Relaxed surfaces of HfZr2O (C2/c)

Miller indices refer to the conventional cell with roughly a = 9.8 Å, b = 5.6 Å, c = 6.1 Å, beta = 122.2°. A slab's termination, or an adsorbate's site, needn't be the most stable one. Unless it was free, the lattice is the bulk crystal's, which may come from another functional.

A (001) slab (8 Hf, 8 O and 16 Zr atoms), relaxed in r2SCAN:
32
Lattice="5.6466 0 0 0 9.7154 0 0 0 25.3272" pbc="T T F"
O 1.42 5.62 7.813
Zr 2.415 7.199 8.721
Zr 2.321 0.83 8.784
Hf 2.271 4.053 8.832
Zr 5.249 5.748 8.804
Zr 5.154 2.384 8.891
Hf 5.217 8.939 8.96
O 1.429 2.428 10.113
O 4.225 7.286 10.111
Hf 0.543 0.823 11.347
Zr 3.29 2.457 11.333
Zr 0.44 4.027 11.343
Hf 3.333 5.672 11.336
Zr 3.257 8.88 11.34
Zr 0.468 7.308 11.37
O 4.236 4.045 12.658
O 1.411 8.947 12.669
Zr 2.357 0.821 13.994
Hf 5.104 2.454 13.981
Zr 2.389 4.113 13.987
Zr 5.178 5.685 13.958
Hf 2.314 7.321 13.991
Zr 5.206 8.966 13.985
O 4.217 0.849 15.214
O 1.422 5.707 15.216
Zr 0.493 0.893 16.436
Hf 0.43 4.054 16.367
Zr 3.325 2.448 16.543
Zr 0.397 7.245 16.524
Hf 3.375 8.94 16.495
Zr 3.231 5.793 16.606
O 4.227 7.373 17.514

A (001) slab with F added as an adsorbate (1 F, 16 Hf, 16 O and 32 Zr atoms), relaxed in r2SCAN with the first 34 atoms held:
65
Lattice="5.6466 9.7154 0 -5.6466 9.7154 0 0 0 25.3272" pbc="T T F"
O 1.42 5.62 6.563
O 1.42 15.335 6.563
Zr -3.231 7.199 7.471
Zr 2.415 7.199 7.471
Zr -3.325 10.545 7.534
Zr 2.321 10.545 7.534
Zr -0.493 2.384 7.641
Hf 2.271 4.053 7.582
Zr -0.397 5.748 7.554
Zr -0.493 12.099 7.641
Hf 2.271 13.769 7.582
Zr -0.397 15.464 7.554
Hf -0.43 8.939 7.71
Hf -0.43 18.654 7.71
O -1.422 7.286 8.861
O 4.225 7.286 8.861
O -4.217 12.143 8.863
O 1.429 12.143 8.863
Zr 0.44 4.027 10.093
Hf -2.314 5.672 10.086
Zr 0.468 7.308 10.12
Zr -2.389 8.88 10.09
Zr 3.257 8.88 10.09
Hf -5.104 10.538 10.097
Hf 0.543 10.538 10.097
Zr -2.357 12.172 10.083
Zr 3.29 12.172 10.083
Zr 0.44 13.743 10.093
Hf -2.314 15.387 10.086
Zr 0.468 17.023 10.12
O -1.411 4.045 11.408
O -4.236 8.947 11.419
O 1.411 8.947 11.419
O -1.411 13.761 11.408
Zr 2.382 4.1 12.734
Zr -0.475 5.686 12.707
Hf -3.334 7.317 12.73
Hf 2.305 7.318 12.738
Zr -0.444 8.969 12.731
Zr 5.198 8.957 12.72
Zr 2.362 10.53 12.743
Hf -0.544 12.176 12.738
Zr 2.374 13.83 12.719
Zr -0.469 15.403 12.705
Hf -0.531 2.471 12.755
Zr -3.305 10.541 12.761
O 1.409 5.706 13.964
O -1.431 10.563 13.962
O 4.224 10.564 13.963
O 1.418 15.426 13.963
Hf 0.436 13.772 15.119
Zr 0.444 0.876 15.194
Hf 0.516 4.082 15.159
Hf -2.269 8.91 15.225
Zr 0.49 10.607 15.2
Zr 3.248 12.176 15.245
Zr -2.386 5.765 15.316
Zr 3.279 5.809 15.306
Zr 0.402 7.237 15.296
Hf 3.377 8.939 15.256
Zr -2.336 12.127 15.291
Zr 0.417 16.993 15.257
O -1.416 7.375 16.26
O 4.231 7.369 16.261
F 1.344 2.539 16.427

A (001) slab with F added as an adsorbate (1 F, 16 Hf, 16 O and 32 Zr atoms), relaxed in r2SCAN with the first 34 atoms held:
65
Lattice="5.6466 9.7154 0 -5.6466 9.7154 0 0 0 25.3272" pbc="T T F"
O 1.42 5.62 6.563
O 1.42 15.335 6.563
Zr -3.231 7.199 7.471
Zr 2.415 7.199 7.471
Zr -3.325 10.545 7.534
Zr 2.321 10.545 7.534
Zr -0.493 2.384 7.641
Hf 2.271 4.053 7.582
Zr -0.397 5.748 7.554
Zr -0.493 12.099 7.641
Hf 2.271 13.769 7.582
Zr -0.397 15.464 7.554
Hf -0.43 8.939 7.71
Hf -0.43 18.654 7.71
O -1.422 7.286 8.861
O 4.225 7.286 8.861
O -4.217 12.143 8.863
O 1.429 12.143 8.863
Zr 0.44 4.027 10.093
Hf -2.314 5.672 10.086
Zr 0.468 7.308 10.12
Zr -2.389 8.88 10.09
Zr 3.257 8.88 10.09
Hf -5.104 10.538 10.097
Hf 0.543 10.538 10.097
Zr -2.357 12.172 10.083
Zr 3.29 12.172 10.083
Zr 0.44 13.743 10.093
Hf -2.314 15.387 10.086
Zr 0.468 17.023 10.12
O -1.411 4.045 11.408
O -4.236 8.947 11.419
O 1.411 8.947 11.419
O -1.411 13.761 11.408
Hf -0.539 2.449 12.722
Zr 2.383 4.112 12.725
Zr -0.47 5.678 12.704
Hf -3.343 7.326 12.742
Hf 2.316 7.329 12.743
Zr -0.434 8.958 12.744
Zr 5.203 8.964 12.729
Zr -3.287 10.537 12.745
Hf -0.527 12.175 12.736
Zr 2.388 13.843 12.734
Zr -0.465 15.4 12.706
Zr 2.34 10.536 12.75
O 1.412 5.705 13.959
O -1.413 10.568 13.968
O 4.211 10.557 13.959
O 1.415 15.438 13.975
Hf 0.435 4.048 15.121
Hf 0.448 13.778 15.126
Zr 0.477 0.884 15.194
Hf -2.289 8.932 15.233
Hf 3.346 8.97 15.247
Zr 0.459 10.559 15.241
Zr 3.328 12.209 15.235
Zr -2.393 5.81 15.344
Zr 3.262 5.765 15.302
Zr 0.43 7.236 15.267
Zr -2.319 12.165 15.283
Zr 0.367 16.982 15.281
O -1.412 7.403 16.257
O 4.168 7.365 16.255
F 1.427 8.902 16.424

A (001) slab with F added as an adsorbate (1 F, 16 Hf, 16 O and 32 Zr atoms), relaxed in r2SCAN with the first 34 atoms held:
65
Lattice="5.6466 9.7154 0 -5.6466 9.7154 0 0 0 25.3272" pbc="T T F"
O 1.42 5.62 6.563
O 1.42 15.335 6.563
Zr -3.231 7.199 7.471
Zr 2.415 7.199 7.471
Zr -3.325 10.545 7.534
Zr 2.321 10.545 7.534
Zr -0.493 2.384 7.641
Hf 2.271 4.053 7.582
Zr -0.397 5.748 7.554
Zr -0.493 12.099 7.641
Hf 2.271 13.769 7.582
Zr -0.397 15.464 7.554
Hf -0.43 8.939 7.71
Hf -0.43 18.654 7.71
O -1.422 7.286 8.861
O 4.225 7.286 8.861
O -4.217 12.143 8.863
O 1.429 12.143 8.863
Zr 0.44 4.027 10.093
Hf -2.314 5.672 10.086
Zr 0.468 7.308 10.12
Zr -2.389 8.88 10.09
Zr 3.257 8.88 10.09
Hf -5.104 10.538 10.097
Hf 0.543 10.538 10.097
Zr -2.357 12.172 10.083
Zr 3.29 12.172 10.083
Zr 0.44 13.743 10.093
Hf -2.314 15.387 10.086
Zr 0.468 17.023 10.12
O -1.411 4.045 11.408
O -4.236 8.947 11.419
O 1.411 8.947 11.419
O -1.411 13.761 11.408
Hf -0.538 2.46 12.721
Zr 2.383 4.109 12.725
Zr -0.459 5.675 12.725
Hf 2.33 7.308 12.749
Zr -0.44 8.971 12.739
Zr 5.19 8.971 12.72
Zr -3.289 10.539 12.733
Zr 2.348 10.534 12.743
Hf -0.54 12.164 12.718
Zr 2.392 13.838 12.741
Zr -0.482 15.395 12.704
Hf -3.342 7.33 12.754
O 1.443 5.68 14.011
O -1.431 10.576 13.963
O 4.206 10.573 13.952
O 1.422 15.433 13.976
Zr 0.478 0.844 15.146
Hf 0.406 13.787 15.094
Hf 0.402 4.055 15.17
Zr 0.403 7.299 15.241
Hf 3.352 8.95 15.248
Zr 0.473 10.667 15.204
Hf -2.272 8.974 15.25
Zr -2.33 12.191 15.291
Zr 3.342 12.17 15.283
Zr 0.376 16.979 15.265
Zr -2.393 5.811 15.355
Zr 3.189 5.814 15.477
O -1.412 7.407 16.25
O 4.213 7.39 16.28
F 2.229 4.044 16.479
